Relaxed structures: amorphous Zr53B40Mo7

A learned potential made each cell by melting and quenching, and DFT then relaxed it at 0 K.

A cell of the glass, with its volume free (40 B, 7 Mo and 53 Zr atoms), relaxed in r2SCAN:
100
Lattice="11.5933 0 0 0 11.5933 0 0 0 11.5933" pbc="T T T"
Zr 9.619 7.703 0.056
Zr 3.271 10.884 0.182
Zr 8.2 11.049 0.251
B 10.637 9.82 0.359
B 2.39 7.982 0.523
Zr 1.434 5.448 0.552
Mo 7.184 5.852 0.565
Zr 4.746 4.51 0.733
B 5.741 10.342 0.668
B 7.6 3.548 0.753
Mo 0.484 2.709 1.062
Zr 5.856 1.558 1.205
B 1.661 0.597 1.338
B 3.445 6.68 1.255
B 10.984 4.541 1.621
B 5.128 6.735 1.557
Zr 6.876 8.432 1.71
Zr 1.021 9.619 1.877
Zr 9.186 1.915 2.089
B 2.043 7.345 2.138
B 6.743 3.813 2.197
B 8.783 7.176 2.213
Zr 2.962 2.423 2.443
Zr 4.061 8.733 2.378
Zr 9.479 9.804 2.538
Zr 8.901 4.886 2.704
Zr 11.227 6.773 2.834
B 5.249 3.34 2.978
Zr 0.144 0.55 3.109
Zr 6.655 11.166 3.137
Mo 3.484 11.355 3.069
Zr 3.016 5.412 3.352
B 5.021 1.582 3.631
Zr 0.282 3.663 3.649
Zr 6.102 5.758 3.641
B 9.085 0.25 3.942
Zr 7.327 2.403 4.226
B 1.727 10.529 4.304
Zr 8.585 7.635 4.484
Zr 1.978 8.085 4.525
B 9.693 3.633 4.667
B 10.393 5.323 4.749
B 0.523 5.78 4.786
B 2.365 3.405 4.925
Zr 5.651 9.076 4.887
Zr 10.956 9.892 4.932
B 3.33 10.49 5.018
Zr 1.874 1.107 5.436
Zr 4.716 3.497 5.431
Zr 10.151 1.43 5.749
Mo 4.221 6.984 5.694
B 6.572 6.957 5.801
Zr 4.986 0.487 6.131
Zr 8.313 5.043 6.081
Zr 7.975 10.936 6.061
Zr 2.341 5.391 6.375
Zr 11.121 7.164 6.41
Zr 11.496 3.868 6.599
Zr 1.808 10.009 6.845
Zr 7.428 2.31 7.076
Zr 8.26 8.065 7.138
B 0.614 1.369 7.526
Zr 2.839 2.67 7.551
B 10.055 5.464 7.665
Zr 5.632 5.726 7.733
Zr 5.38 9.219 7.724
B 5.228 2.668 8.006
Zr 10.75 10.724 8.071
B 6.635 11.455 8.082
Zr 2.71 7.702 8.235
B 10.759 1.722 8.277
B 0.241 8.501 8.254
Mo 9.509 3.615 8.572
B 6.129 1.396 8.884
Zr 2.275 0.189 9.134
B 6.573 7.526 9.075
B 10.32 8.482 9.192
Zr 8.628 0.876 9.313
Zr 0.16 6.144 9.274
Zr 8.602 6.24 9.368
Mo 7.974 9.412 9.374
B 3.678 9.791 9.355
Zr 3.21 4.97 9.577
Zr 0.817 2.89 9.784
Zr 6.825 3.664 9.926
Mo 5.524 11.053 10.062
B 6.268 6.161 10.165
Zr 4.169 2.112 10.271
Zr 0.954 9.118 10.388
B 10.012 9.941 10.352
B 2.204 7.077 10.532
B 6.653 1.348 10.562
B 7.148 7.731 10.79
Zr 4.627 7.909 10.88
B 6.613 9.412 11.105
Zr 11.366 0.366 11.345
Zr 9.78 4.023 11.276
B 2.113 1.515 11.495
B 7.928 2.057 11.483
B 2.487 3.274 11.59

A cell of the glass, with its volume free (40 B, 7 Mo and 53 Zr atoms), relaxed in r2SCAN:
100
Lattice="11.6419 0 0 0 11.6419 0 0 0 11.6419" pbc="T T T"
Zr 4.809 7.586 0.049
B 9.331 9.311 0.061
Zr 3.662 4.232 0.325
Zr 8.542 11.603 0.844
B 4.548 0.386 1.001
B 11.139 6.11 1.051
Zr 6.646 5.902 1.211
B 8.303 2.221 1.329
Zr 3.339 9.931 1.294
Zr 9.385 4.372 1.403
Zr 6.978 9.15 1.39
Zr 1.672 7.265 1.648
Mo 9.494 7.603 1.61
Zr 2.314 1.263 1.695
Zr 5.779 2.409 1.706
B 4.055 6.236 1.856
Zr 11.575 9.97 1.901
Zr 0.928 4.17 2.112
B 3.201 5.062 2.581
Mo 5.716 11.224 2.696
Zr 10.52 1.5 2.756
B 8.389 5.911 2.785
Zr 4.647 8.218 3.19
B 10.63 3.838 3.429
Mo 7.569 1.341 3.474
B 2.241 9.286 3.5
Mo 8.634 10.587 3.475
B 1.049 2.308 3.616
Zr 10.899 6.356 3.61
B 10.162 8.943 3.692
B 3.616 10.454 3.728
Zr 5.638 5.383 3.831
B 6.581 9.567 3.919
Zr 3.255 3.276 4.052
Zr 8.043 7.64 4.192
B 10.78 10.575 4.177
B 6.036 2.972 4.252
Zr 1.381 0.015 4.399
Zr 2.555 6.346 4.512
Zr 8.453 4.07 4.636
B 5.103 10.159 4.634
Zr 4.54 0.927 4.877
Mo 0.477 8.715 4.857
Zr 0.238 3.871 5.377
B 6.811 2.048 5.529
Zr 9.848 1.204 5.557
B 0.47 6.647 5.826
Zr 6.974 11.198 5.81
B 7.331 5.863 5.872
Zr 5.907 8.017 5.901
Zr 3.058 9.464 5.97
B 3.117 4.471 6.181
Zr 9.652 9.579 6.173
B 2.543 0.11 6.446
Zr 5.632 4.041 6.503
Zr 9.798 6.458 6.516
B 1.848 7.448 6.456
B 9.743 4.009 6.846
B 5.931 1.512 6.991
B 8.102 4.764 7.04
Mo 3.937 6.53 6.952
Zr 2.533 2.357 7.221
Zr 0.363 11.306 7.469
Zr 8.044 2.461 7.694
Zr 1.354 5.447 7.773
Zr 4.445 11.435 7.814
B 3.655 4.472 7.869
Zr 0.242 8.34 7.857
Mo 7.328 6.699 7.95
B 2.568 7.887 7.969
Zr 11.091 2.547 8.337
B 6.568 0.641 8.404
Zr 7.464 9.598 8.379
B 7.139 4.452 8.533
B 9.426 8.033 8.61
B 10.127 9.769 8.581
Zr 4.865 8.439 8.761
B 1.356 3.479 9.065
Zr 8.888 0.153 9.15
Zr 9.454 5.148 9.21
Zr 5.01 2.491 9.27
B 2.879 4.123 9.449
Zr 5.185 5.465 9.531
Zr 2.504 10.064 9.549
B 9.302 9.341 9.974
Zr 2.019 1.635 10.264
Zr 2.494 6.989 10.263
Zr 11.264 10.956 10.543
Zr 7.956 7.397 10.636
Zr 7.525 3.04 10.745
Zr 5.771 11.248 10.706
Zr 0.469 4.753 10.843
Zr 11.143 7.908 10.753
B 7.912 9.969 10.812
Zr 10.339 2.124 11.269
B 3.377 0.088 11.415
B 9.91 6.081 11.483
B 4.135 1.675 11.593
B 1.341 9.336 11.61
B 1.774 11.063 11.629

A cell of the glass, with its volume free (40 B, 7 Mo and 53 Zr atoms), relaxed in r2SCAN:
100
Lattice="11.5984 0 0 0 11.5984 0 0 0 11.5984" pbc="T T T"
Zr 3.578 4.222 0.171
B 5.325 2.504 0.338
B 2.33 0.58 0.541
Zr 6.178 6.217 0.68
Zr 0.459 6.457 0.765
Zr 4.183 10.516 0.819
Mo 7.281 3.594 0.959
Zr 10.482 9.599 1.072
B 5.622 8.579 1.264
Zr 9.89 0.956 1.357
Zr 10.227 3.877 1.891
Zr 3.572 6.905 1.861
Zr 8.183 7.963 2.029
Mo 1.805 8.726 1.972
Zr 6.745 1.127 2.066
Zr 3.57 1.687 2.085
B 9.903 6.289 2.135
B 0.634 2.08 2.2
B 8.222 5.461 2.203
B 8.589 10.745 2.422
Zr 1.013 11.262 2.613
Zr 5.068 4.072 2.775
Zr 1.62 4.193 2.798
B 5.813 7.874 2.755
Mo 6.47 10.099 2.762
B 11.306 5.764 3.089
B 1.326 6.597 3.097
B 10.181 10.925 3.19
B 4.825 11.511 3.381
B 1.691 1.9 3.655
Zr 11.276 8.405 3.812
Zr 7.844 3.465 3.923
Zr 4.025 9.147 3.89
Mo 11.117 1.814 4.08
Mo 6.303 6.236 4.053
B 2.046 7.757 4.105
B 3.08 2.852 4.154
B 11.09 4.225 4.162
B 6.417 8.445 4.343
B 1.72 9.531 4.258
Zr 9.207 6.029 4.442
Zr 8.696 9.411 4.517
B 10.794 10.969 4.797
Zr 8.648 0.601 4.874
Zr 5.211 2.014 4.9
Zr 3.48 5.574 4.903
B 5.78 4.351 5.133
Zr 2.763 0.238 5.231
Zr 0.469 6.013 5.375
B 0.686 10.373 5.417
Zr 5.928 10.609 5.562
Zr 1.47 3.174 5.9
B 10.248 7.561 6.052
Zr 9.834 3.57 6.157
Zr 2.035 8.503 6.406
Zr 7.77 7.713 6.548
Zr 11.276 0.958 6.751
Mo 6.97 5.025 6.845
Zr 4.945 7.58 6.768
B 3.884 10.003 6.773
Zr 10.402 9.741 7.124
Zr 7.114 2.224 7.223
B 11.557 7.495 7.22
B 9.004 0.495 7.629
B 2.396 1.465 7.672
Zr 4.101 3.737 7.683
Zr 4.693 0.47 7.88
Zr 1.527 5.546 7.912
Zr 9.712 6.123 8.054
Zr 1.607 10.831 8.068
B 9.351 2.122 8.22
B 8.66 3.816 8.265
B 5.483 5.685 8.28
B 1.926 2.884 8.444
Zr 7.331 10.473 8.367
B 1.067 1.402 8.929
Zr 11.22 3.534 8.874
B 8.189 1.043 9.049
Zr 4.029 9.335 9.302
Zr 6.666 7.427 9.446
B 11.324 9.832 9.411
Zr 0.939 7.889 9.51
Zr 10.363 0.286 9.724
B 2.36 3.98 9.67
Zr 6.262 3.967 9.82
Zr 3.756 6.343 9.928
B 11.245 5.821 10.029
Zr 9.486 8.529 10.005
B 5.375 11.149 10.078
Zr 3.428 1.427 10.219
B 1.167 4.978 10.429
Mo 6.653 1.115 10.613
Zr 9.015 2.849 10.626
Zr 1.355 10.433 11.054
B 11.122 4.507 11.172
Zr 9.056 5.797 11.366
B 2.944 8.448 11.399
Zr 0.858 2.481 11.49
B 4.709 8.144 11.466
Zr 7.324 10.208 11.561

A cell of the glass, with its volume free (40 B, 7 Mo and 53 Zr atoms), relaxed in r2SCAN:
100
Lattice="11.5939 0 0 0 11.5939 0 0 0 11.5939" pbc="T T T"
B 2.438 8.627 0.051
B 4.114 4.922 0.166
Zr 5.09 9.094 0.399
Zr 1.91 3.937 0.518
B 11.27 2.719 0.733
Mo 3.32 6.808 0.911
Zr 8.537 9.789 0.911
Zr 8.372 3.55 0.973
B 1.597 11.262 1.012
Mo 6.11 5.391 1.189
B 1.32 7.881 1.225
B 1.054 6.13 1.345
Zr 10.483 7.424 1.39
Zr 3.721 0.972 1.688
Zr 9.657 1.058 1.733
B 8.718 5.784 1.712
Zr 7.142 7.518 2.315
Zr 2.797 9.664 2.312
Zr 11.323 4.277 2.716
Zr 3.651 4.45 2.706
Zr 11.306 10.048 2.737
Zr 6.282 10.884 2.718
Zr 0.905 1.37 2.829
Zr 6.273 2.743 2.897
B 7.733 5.042 2.996
B 8.744 11.044 3.173
B 5.983 5.239 3.4
Zr 1.379 7.086 3.615
B 7.983 0.981 3.683
Zr 4.508 7.252 3.665
Zr 9.822 6.263 4.064
B 4.207 2.442 4.266
Zr 8.925 9.044 4.347
Zr 3.422 0.245 4.585
B 11.29 2.694 4.647
B 7.725 11.055 4.639
Zr 8.73 3.318 4.784
B 2.977 5.823 4.924
Zr 9.986 0.492 5.082
Mo 4.919 4.282 5.193
B 10.974 4.347 5.161
Zr 1.976 3.594 5.278
B 0.667 1.461 5.358
Zr 7.173 6.005 5.371
B 11.346 8.256 5.488
Zr 0.931 10.566 5.493
Zr 6.408 1.33 5.551
Zr 5.977 9.313 5.561
B 3.995 2.111 5.956
Zr 2.88 8.587 5.97
B 10.445 9.691 6.183
B 9.854 5.062 6.317
Mo 0.479 6.062 6.289
B 6.507 3.691 6.495
Zr 9.347 7.545 6.774
B 9.015 1.467 7.122
Zr 10.944 2.899 7.081
Zr 3.731 6.147 7.138
Zr 8.222 10.539 7.102
B 5.909 5.127 7.319
Zr 1.993 1.368 7.394
Zr 4.378 11.358 7.391
B 4.742 8.729 7.549
B 2.019 10.379 7.746
Zr 0.31 8.704 8.01
Zr 4.628 3.138 8.079
Zr 8.04 4.304 8.081
Zr 6.774 7.417 8.141
B 1.361 6.629 8.272
Zr 7.056 1.361 8.517
Zr 10.866 11.459 8.463
Zr 10.528 5.859 8.697
Zr 1.585 4.288 8.949
B 0.494 1.907 9.259
Zr 3.241 8.096 9.335
Zr 6.088 10.089 9.488
B 5.001 0.711 9.641
B 8.541 11.344 9.597
Zr 9.147 8.936 9.664
Zr 9.761 2.178 9.976
Zr 5.343 5.94 9.989
Zr 2.799 1.764 10.232
B 7.519 3.006 10.246
B 3.627 4.097 10.26
Zr 2.739 10.695 10.276
B 8.738 4.303 10.354
B 2.986 5.671 10.585
B 0.434 2.848 10.671
Mo 1.09 6.834 10.7
B 10.472 7.239 10.652
B 7.086 4.567 10.779
B 7.03 8.094 10.786
B 9.737 11.36 10.86
Mo 8.333 6.389 11.096
B 4.758 0.151 11.229
Zr 0.102 9.573 11.326
Zr 5.328 2.919 11.445
Zr 10.789 4.915 11.411
Zr 7.227 0.667 11.473
Mo 0.251 0.769 11.458

A cell of the glass, with its volume free (40 B, 7 Mo and 53 Zr atoms), relaxed in r2SCAN:
100
Lattice="11.6254 0 0 0 11.6254 0 0 0 11.6254" pbc="T T T"
B 9.094 2.3 0.103
Zr 10.429 5.68 0.056
Zr 0.176 10.12 0.062
Zr 6.532 2.871 0.151
B 8.737 3.968 0.206
Zr 5.806 11.378 0.198
B 4.007 3.839 0.684
B 1.445 0.364 0.905
Zr 3.653 1.469 1.087
B 11.199 8.079 1.246
Zr 8.816 8.166 1.232
Zr 9.052 0.059 1.442
Zr 1.76 4.647 1.357
Zr 3.529 9.16 1.371
Zr 4.566 6.035 1.621
B 11.543 0.282 1.668
B 1.091 8.46 1.977
B 6.691 7.32 2.13
Zr 10.118 2.938 2.234
Zr 8.006 5.284 2.229
Mo 6.647 9.784 2.222
B 2.271 7.121 2.348
B 4.732 11.138 2.54
Zr 1.364 2.067 2.827
B 5.322 8.045 2.768
Zr 11.326 6.435 2.935
Zr 2.013 10.982 2.954
Zr 6.692 1.039 3.074
Zr 4.797 3.606 3.096
Zr 10.697 9.681 3.079
B 10.982 0.585 3.214
B 3.754 7.612 3.246
B 8.245 10.467 3.63
B 9.836 4.709 3.833
Zr 7.718 8.085 4.207
Zr 1.756 8.669 4.323
B 11.162 1.756 4.436
Zr 2.668 5.613 4.371
Zr 4.054 1.065 4.465
B 2.742 3.239 4.519
Mo 0.287 3.835 4.516
Zr 4.528 9.652 4.503
Mo 9.232 0.561 4.569
B 8.987 5.95 4.56
Zr 5.715 6.059 4.607
Zr 8.014 3.408 4.804
B 9.167 9.908 5.096
Zr 0.077 11.01 5.445
Zr 10.612 7.807 5.659
Zr 6.931 10.72 5.791
B 2.664 11.069 5.788
Zr 1.729 1.836 6.13
Mo 10.475 4.985 6.064
Zr 4.629 3.422 6.241
B 8.562 8.801 6.334
B 3.954 5.956 6.592
Zr 10.436 2.231 6.721
Zr 1.95 7.491 6.787
B 2.881 9.755 6.845
B 6.897 4.013 6.897
Zr 5.353 8.164 6.94
Zr 8.147 6.368 7.014
B 8.662 3.825 7.124
Zr 7.379 1.619 7.407
Zr 1.897 4.643 7.4
Zr 9.486 10.762 7.553
Zr 4.318 0.119 7.666
B 9.538 8.326 7.699
B 7.771 8.754 7.839
Mo 5.629 5.552 7.994
B 3.689 6.7 8.208
Zr 1.175 11.511 8.262
B 7.584 4.3 8.433
Zr 10.991 6.306 8.554
B 0.323 2.344 8.742
Zr 0.19 8.983 8.7
B 10.68 1.123 8.942
B 6.837 7.634 8.852
Mo 5.668 3.181 8.981
Zr 2.754 2.358 9.078
B 1.985 6.577 9.059
Zr 6.447 10.265 9.075
B 5.156 7.337 9.25
Zr 3.284 8.836 9.307
Zr 9.596 3.526 9.48
B 6.255 1.087 9.587
B 10.781 11.187 9.658
Zr 8.997 8.64 9.965
Mo 1.019 4.515 10.09
Zr 8.59 0.506 10.188
Zr 3.86 5.381 10.322
B 4.769 1.438 10.355
Zr 7.431 5.681 10.444
Zr 2.859 11.308 10.699
B 4.262 3.003 10.841
Zr 0.064 1.72 11.129
B 2.628 3.394 11.233
Zr 5.974 8.158 11.437
Zr 1.441 7.236 11.458
B 7.677 9.973 11.576

A cell of the glass, with its volume free (40 B, 7 Mo and 53 Zr atoms), relaxed in r2SCAN:
100
Lattice="11.609 0 0 0 11.609 0 0 0 11.609" pbc="T T T"
B 11.205 1.626 0.026
Zr 1.919 1.183 0.073
B 8.653 6.408 0.289
B 8.701 4.662 0.533
Zr 2 9.397 0.543
Zr 7.526 9.885 0.563
B 9.73 1.395 0.876
Zr 2.119 4.333 0.879
Zr 4.767 11.233 0.893
Zr 4.986 2.798 1.005
B 4.288 5.865 1.02
Zr 10.591 8.235 1.093
B 8.144 7.635 1.36
B 11.256 0.878 1.659
B 2.885 6.505 1.672
Zr 10.98 3.298 1.762
Zr 6.65 5.616 1.796
B 2.481 11.369 1.776
B 6.728 0.604 2.084
B 3.381 1.182 2.088
Zr 8.018 2.853 2.176
B 6.752 8.106 2.242
Mo 0.874 6.416 2.323
Zr 4.382 8.233 2.317
Zr 9.722 5.844 2.482
B 3.117 2.842 2.602
Zr 9.13 11.462 2.584
Zr 0.473 10.267 2.787
Zr 1.51 1.347 3.45
B 11.232 7.884 3.492
Zr 3.989 4.914 3.571
Mo 3.31 10.777 3.627
B 7.291 0.832 3.692
B 6.278 3.976 3.659
Zr 8.694 8.43 3.685
Zr 5.058 1.698 3.771
Zr 6.197 10.265 3.838
B 9.807 3.959 4.043
Zr 0.911 4.153 4.089
Zr 10.464 1.61 4.678
Zr 2.092 7.955 4.745
B 4.256 9.09 4.794
Mo 7.936 2.56 4.901
Zr 5.734 7.326 4.972
B 1.663 10.32 5.02
B 5.868 3.555 5.319
Zr 7.863 5.218 5.272
Zr 11.008 9.608 5.326
Zr 10.787 6.381 5.357
Zr 8.339 11.259 5.649
B 9.976 3.87 5.734
B 8.528 7.419 5.935
B 7.53 8.821 5.871
Zr 0.932 0.502 6.42
Zr 3.305 2.709 6.382
Zr 3.627 11.066 6.371
Zr 2.245 5.56 6.514
Zr 6.035 1.371 6.669
B 1.453 9.721 6.718
B 6.932 3.528 6.778
Zr 0.344 3.404 7.053
B 10.251 11.428 7.085
Zr 5.105 5.003 7.325
Mo 9.456 8.977 7.269
Zr 8.991 2.281 7.52
Zr 3.658 8.157 7.5
Zr 6.149 10.108 7.576
B 11.478 10.252 7.665
B 7.576 4.641 7.89
Zr 7.104 7.177 7.944
Zr 9.854 5.504 8.028
Zr 0.494 7.787 8.035
B 2.172 1.466 8.268
B 3.382 6.03 8.719
B 6.637 0.728 8.951
B 5.486 8.357 9.044
Mo 6.532 3.047 9.116
Zr 1.865 10.395 9.137
Zr 8.678 10.981 9.058
Zr 11.494 1.038 9.187
B 10.944 9.627 9.191
B 11.334 3.605 9.346
B 4.697 6.917 9.294
Zr 4.342 1.048 9.417
Zr 2.18 3.847 9.371
B 6.745 9.286 9.817
Zr 9.188 8.054 10.041
B 6.295 10.969 9.993
Mo 7.899 5.285 10.07
Mo 4.296 9.646 10.266
B 0.078 8.618 10.431
Zr 4.939 4.843 10.459
Zr 9.436 2.905 10.614
Zr 2.602 6.995 10.793
B 0.272 3.115 10.955
Zr 11.041 5.595 11.019
Zr 7.344 1.114 11.33
Zr 6.078 7.489 11.268
Zr 10.687 10.845 11.458
B 7.169 3.693 11.557
